Relaxed crystal structures

PdCr2Te4 (Fd-3m), relaxed in r2SCAN:
{"group": "Fd-3m", "origin": 2, "cell": {"a": 11.292}, "sites": [["Pd", "8a", 0.125, 0.125, 0.125], ["Cr", "16d", 0.5, 0.5, 0.5], ["Te", "32e", 0.2589, 0.2589, 0.2589]]}
